Relaxed surfaces of Sr2Fe2O7 (Fd-3m)

Miller indices refer to the conventional cell with roughly a = 10.4 Å. A slab's termination, or an adsorbate's site, needn't be the most stable one. Unless it was free, the lattice is the bulk crystal's, which may come from another functional.

A (111) slab (8 Fe, 28 O and 8 Sr atoms, net moment 24 μB), relaxed in RPBE with the first 18 atoms held:
44
Lattice="7.3218 0 0 -3.6609 6.3409 0 0 0 25.8619" pbc="T T F"
O 4.126 0.268 11.448
O 6.857 0.268 11.448
O 5.491 2.634 11.448
Fe 0 2.114 11.816
Fe 3.661 2.114 11.816
Sr -1.83 5.284 11.816
Fe 1.83 5.284 11.816
O 1.83 1.594 12.184
O 0.465 3.959 12.184
O 3.196 3.959 12.184
O -0.465 1.845 13.678
O 4.126 1.845 13.678
O 1.83 5.821 13.678
O -1.83 5.284 14.058
Sr 1.83 1.057 14.805
Fe 5.491 1.057 14.805
Sr 0 4.227 14.805
Sr 3.661 4.227 14.805
O 5.491 1.057 7.512
O 1.83 1.654 7.988
O 0.517 3.929 7.988
O 3.144 3.929 7.988
Fe 1.83 3.17 8.741
Sr 3.732 0.041 8.756
Sr 7.25 0.041 8.756
Sr 5.491 3.088 8.756
O -1.83 5.284 9.355
O 0.35 2.316 10.082
O 3.311 2.316 10.082
O 1.83 4.88 10.082
O 4.101 0.254 15.937
O 6.882 0.254 15.937
O 5.491 2.663 15.937
O 1.83 3.17 15.9
Fe 3.73 0.04 17.717
Fe 7.253 0.04 17.717
Fe 5.491 3.091 17.717
O 1.83 0.515 17.779
O -0.469 4.498 17.779
O 4.13 4.498 17.779
O -0.488 1.832 18.23
O 4.149 1.832 18.23
Sr 1.83 3.17 18.191
O 1.83 5.848 18.23

A (111) slab (8 Fe, 28 O and 8 Sr atoms, net moment 24 μB), relaxed in RPBE with the first 26 atoms held:
44
Lattice="7.3218 0 0 -3.6609 6.3409 0 0 0 25.8619" pbc="T T F"
O 5.491 1.057 6.262
O 1.83 1.654 6.738
O 0.517 3.929 6.738
O 3.144 3.929 6.738
Sr 3.732 0.041 7.506
Sr 7.25 0.041 7.506
Sr 5.491 3.088 7.506
Fe 1.83 3.17 7.491
O -1.83 5.284 8.105
O 0.35 2.316 8.832
O 3.311 2.316 8.832
O 1.83 4.88 8.832
O 4.126 0.268 10.198
O 6.857 0.268 10.198
O 5.491 2.634 10.198
Fe 0 2.114 10.566
Fe 3.661 2.114 10.566
Sr -1.83 5.284 10.566
Fe 1.83 5.284 10.566
O 1.83 1.594 10.934
O 0.465 3.959 10.934
O 3.196 3.959 10.934
O -0.465 1.845 12.428
O 4.126 1.845 12.428
O 1.83 5.821 12.428
O -1.83 5.284 12.808
Fe 5.491 1.057 13.339
Sr 1.83 1.095 13.609
Sr 0.033 4.208 13.609
Sr 3.628 4.208 13.609
O 4.087 0.246 14.639
O 6.896 0.246 14.639
O 5.491 2.679 14.639
O 1.83 3.17 14.687
Fe 3.737 0.044 16.39
Fe 7.246 0.044 16.39
Fe 5.491 3.083 16.39
O 1.83 0.516 16.473
O -0.468 4.498 16.473
O 4.129 4.498 16.473
O -0.491 1.83 16.917
O 4.152 1.83 16.917
O 1.83 5.851 16.917
Sr 1.83 3.17 16.958

A (111) slab with Cl added as an adsorbate (1 Cl, 8 Fe, 28 O and 8 Sr atoms, net moment 25 μB), relaxed in RPBE with the first 32 atoms held:
45
Lattice="7.3218 0 0 -3.6609 6.3409 0 0 0 25.8619" pbc="T T F"
O -0.488 1.832 6.382
O 4.149 1.832 6.382
Sr 1.83 3.17 6.421
O 1.83 5.848 6.382
O 1.83 0.515 6.833
O -0.469 4.498 6.833
O 4.13 4.498 6.833
Fe 3.73 0.04 6.895
Fe 7.253 0.04 6.895
Fe 5.491 3.091 6.895
O 4.101 0.254 8.675
O 6.882 0.254 8.675
O 5.491 2.663 8.675
O 1.83 3.17 8.712
Sr 1.83 1.057 9.807
Fe 5.491 1.057 9.807
Sr 0 4.227 9.807
Sr 3.661 4.227 9.807
O -1.83 5.284 10.554
O -0.465 1.845 10.934
O 4.126 1.845 10.934
O 1.83 5.821 10.934
O 1.83 1.594 12.428
O 0.465 3.959 12.428
O 3.196 3.959 12.428
Fe 0 2.114 12.796
Fe 3.661 2.114 12.796
Sr -1.83 5.284 12.796
Fe 1.83 5.284 12.796
O 4.126 0.268 13.164
O 6.857 0.268 13.164
O 5.491 2.634 13.164
O 0.341 2.311 14.537
O 3.32 2.309 14.535
O 1.829 4.891 14.535
O -1.833 5.283 15.229
Sr 3.707 0.026 15.811
Sr 7.271 0.027 15.808
Sr 5.49 3.113 15.808
Fe 1.828 3.169 15.886
O 1.829 1.648 16.633
O 0.511 3.93 16.633
O 3.145 3.929 16.633
O 5.491 1.056 17.295
Cl 5.494 1.058 18.983
